Relaxed structures: R-3m RbLaS2(10-14) on Fm-3m MgO(100)

2 cells of RbLaS2(10-14) on 9 of MgO(100), with [20-2-1] along [011]; the film is strained by +3.3% and −2.2% in the plane and +0.1% along its normal. The learned potential PET-MAD placed the film on the substrate, for up to three pairs of terminations. DFT then relaxed up to 6 Å on each side of the interface, with the rest of the substrate held and the rest of the film rigid, and the same atoms of each slab alone.

The interface (12 La, 81 Mg, 81 O, 12 Rb and 24 S atoms), relaxed in r2SCAN+rVV10:
210
Lattice="8.8772 0 0 0 8.8772 0 0 0 50.4" pbc="T T F"
Mg 2.956 0 7.548
Mg 5.915 0 7.548
Mg 8.875 0 7.548
O 1.477 1.479 7.532
O 4.436 1.479 7.532
O 7.396 1.479 7.532
Mg 2.956 2.959 7.548
Mg 5.915 2.959 7.548
Mg 8.875 2.959 7.548
O 1.477 4.438 7.532
O 4.436 4.438 7.532
O 7.396 4.438 7.532
Mg 2.956 5.918 7.548
Mg 5.915 5.918 7.548
Mg 8.875 5.918 7.548
O 1.477 7.397 7.532
O 4.436 7.397 7.532
O 7.396 7.397 7.532
Mg 1.477 1.479 9.636
Mg 4.436 1.479 9.636
Mg 7.395 1.479 9.636
Mg 1.477 4.439 9.636
Mg 4.436 4.439 9.636
Mg 7.395 4.439 9.636
Mg 1.477 7.397 9.636
Mg 4.436 7.397 9.636
Mg 7.395 7.397 9.636
O 2.956 -0.001 9.655
O 5.915 -0.001 9.655
O 8.874 -0.001 9.655
O 2.956 2.958 9.655
O 5.915 2.958 9.655
O 8.874 2.958 9.655
O 2.956 5.918 9.655
O 5.915 5.918 9.655
O 8.874 5.918 9.655
Mg 2.957 0 11.73
Mg 5.916 0 11.73
Mg 8.875 0 11.73
O 1.478 1.479 11.748
O 4.437 1.479 11.748
O 7.396 1.479 11.748
Mg 2.957 2.959 11.73
Mg 5.916 2.959 11.73
Mg 8.875 2.959 11.73
O 1.478 4.438 11.748
O 4.437 4.438 11.748
O 7.396 4.438 11.748
Mg 2.957 5.918 11.73
Mg 5.916 5.918 11.73
Mg 8.875 5.918 11.73
O 1.478 7.397 11.748
O 4.437 7.397 11.748
O 7.396 7.397 11.748
O 0 0 13.83
O 2.959 0 13.83
O 5.918 0 13.83
Mg 1.48 1.48 13.83
Mg 4.439 1.48 13.83
Mg 7.398 1.48 13.83
O 0 2.959 13.83
O 2.959 2.959 13.83
O 5.918 2.959 13.83
Mg 1.48 4.439 13.83
Mg 4.439 4.439 13.83
Mg 7.398 4.439 13.83
O 0 5.918 13.83
O 2.959 5.918 13.83
O 5.918 5.918 13.83
Mg 1.48 7.398 13.83
Mg 4.439 7.398 13.83
Mg 7.398 7.398 13.83
Mg 0 0 15.923
Mg 2.959 0 15.923
Mg 5.918 0 15.923
O 1.48 1.48 15.923
O 4.439 1.48 15.923
O 7.398 1.48 15.923
Mg 0 2.959 15.923
Mg 2.959 2.959 15.923
Mg 5.918 2.959 15.923
O 1.48 4.439 15.923
O 4.439 4.439 15.923
O 7.398 4.439 15.923
Mg 0 5.918 15.923
Mg 2.959 5.918 15.923
Mg 5.918 5.918 15.923
O 1.48 7.398 15.923
O 4.439 7.398 15.923
O 7.398 7.398 15.923
O 0 0 18.015
O 2.959 0 18.015
O 5.918 0 18.015
Mg 1.48 1.48 18.015
Mg 4.439 1.48 18.015
Mg 7.398 1.48 18.015
O 0 2.959 18.015
O 2.959 2.959 18.015
O 5.918 2.959 18.015
Mg 1.48 4.439 18.015
Mg 4.439 4.439 18.015
Mg 7.398 4.439 18.015
O 0 5.918 18.015
O 2.959 5.918 18.015
O 5.918 5.918 18.015
Mg 1.48 7.398 18.015
Mg 4.439 7.398 18.015
Mg 7.398 7.398 18.015
Mg 0.007 0.007 20.119
Mg 2.952 0.007 20.121
Mg 5.918 0.012 20.114
O 1.478 1.479 20.129
O 4.427 1.479 20.123
O 7.41 1.479 20.122
Mg 5.918 2.947 20.113
Mg 0.007 2.952 20.12
Mg 2.952 2.952 20.121
O 1.478 4.429 20.12
O 4.43 4.429 20.106
O 7.407 4.428 20.106
Mg 0.009 5.918 20.111
Mg 2.949 5.918 20.111
Mg 5.919 5.918 20.098
O 1.478 7.407 20.12
O 4.43 7.407 20.106
O 7.407 7.408 20.106
O 5.925 5.918 22.128
O 5.921 0.012 22.189
Mg 7.418 1.479 22.249
O 5.921 2.946 22.188
Mg 1.481 4.42 22.244
Mg 4.43 4.423 22.18
Mg 7.405 4.423 22.182
O 0.005 5.918 22.185
O 2.947 5.918 22.183
Mg 1.481 7.416 22.245
Mg 4.43 7.414 22.18
Mg 7.405 7.413 22.183
O 0.019 0.014 22.276
O 2.936 0.012 22.272
Mg 1.484 1.479 22.264
Mg 4.41 1.479 22.257
O 0.019 2.945 22.275
O 2.936 2.947 22.271
Mg 5.918 5.918 24.134
Mg 5.913 2.984 24.237
O 4.481 4.473 24.23
Mg 3.014 5.917 24.213
Mg 8.826 5.918 24.211
O 4.481 7.362 24.232
Mg 5.913 8.852 24.238
O 7.364 4.466 24.264
O 7.364 7.37 24.265
O 4.468 1.48 24.367
O 7.37 1.48 24.382
O 1.468 4.504 24.399
O 1.468 7.331 24.402
Mg 3.026 3.034 24.516
Mg 8.82 3.019 24.472
Mg 3.026 8.802 24.518
Mg 8.82 8.818 24.474
O 1.461 1.48 24.752
S 3.352 3.687 27.163
S 3.353 8.158 27.165
La 1.539 1.484 27.299
Rb 5.912 1.483 27.285
La 1.525 5.923 27.265
Rb 5.916 5.926 27.275
S 8.468 3.688 27.396
S 8.468 8.156 27.396
S 1.38 5.921 30.095
S 1.364 1.483 30.197
La 8.353 3.693 30.315
La 8.353 8.15 30.315
Rb 3.909 3.698 30.378
Rb 3.907 8.143 30.381
S 6.444 1.482 30.546
S 6.449 5.921 30.538
S 8.308 3.702 33.23
S 8.308 8.141 33.23
Rb 1.959 1.483 33.444
La 6.399 1.481 33.442
Rb 1.959 5.922 33.444
La 6.399 5.919 33.442
S 4.488 3.7 33.657
S 4.488 8.139 33.657
S 6.322 1.483 36.348
S 6.322 5.921 36.348
La 4.413 3.7 36.56
Rb 8.85 3.703 36.562
La 4.413 8.139 36.56
Rb 8.85 8.141 36.562
S 2.502 1.481 36.775
S 2.502 5.92 36.775
S 4.351 3.702 39.475
S 4.351 8.141 39.475
La 2.471 1.48 39.687
Rb 6.849 1.484 39.654
La 2.471 5.919 39.687
Rb 6.849 5.923 39.654
S 0.508 3.702 39.817
S 0.508 8.141 39.817
S 2.295 1.485 42.544
S 2.295 5.923 42.544
La 0.326 3.704 42.588
La 0.326 8.143 42.588
S 7.452 1.482 42.905
Rb 4.866 3.703 42.892
S 7.452 5.921 42.905
Rb 4.866 8.142 42.892

The strained slab of R-3m RbLaS2(10-14) alone (12 La, 12 Rb and 24 S atoms), relaxed in r2SCAN+rVV10:
48
Lattice="8.8772 0 0 0 8.8772 0 0 0 30.24" pbc="T T F"
Rb 5.923 1.481 7.212
S 3.334 3.699 7.217
Rb 5.923 5.919 7.215
S 3.333 8.139 7.214
La 1.567 1.48 7.516
La 1.567 5.919 7.516
S 8.49 3.7 7.562
S 8.49 8.138 7.563
S 1.385 1.479 10.295
S 1.385 5.918 10.295
La 8.316 3.699 10.436
La 8.316 8.137 10.436
Rb 3.928 3.697 10.474
Rb 3.932 8.139 10.469
S 6.434 1.479 10.648
S 6.434 5.917 10.648
S 8.286 3.697 13.352
S 8.286 8.136 13.352
Rb 1.936 1.478 13.565
La 6.377 1.476 13.564
Rb 1.936 5.917 13.565
La 6.377 5.914 13.564
S 4.466 3.695 13.778
S 4.466 8.134 13.778
S 6.3 1.478 16.47
S 6.3 5.916 16.47
La 4.39 3.695 16.682
Rb 8.828 3.698 16.683
La 4.39 8.134 16.682
Rb 8.828 8.136 16.683
S 2.48 1.476 16.897
S 2.48 5.915 16.897
S 4.329 3.697 19.597
S 4.329 8.136 19.597
La 2.448 1.476 19.809
Rb 6.827 1.479 19.776
La 2.448 5.914 19.809
Rb 6.827 5.918 19.776
S 0.485 3.697 19.939
S 0.485 8.136 19.939
S 2.273 1.48 22.666
La 0.303 3.699 22.71
S 2.273 5.918 22.666
La 0.303 8.137 22.71
S 7.429 1.477 23.027
Rb 4.844 3.699 23.014
S 7.429 5.916 23.027
Rb 4.844 8.137 23.014
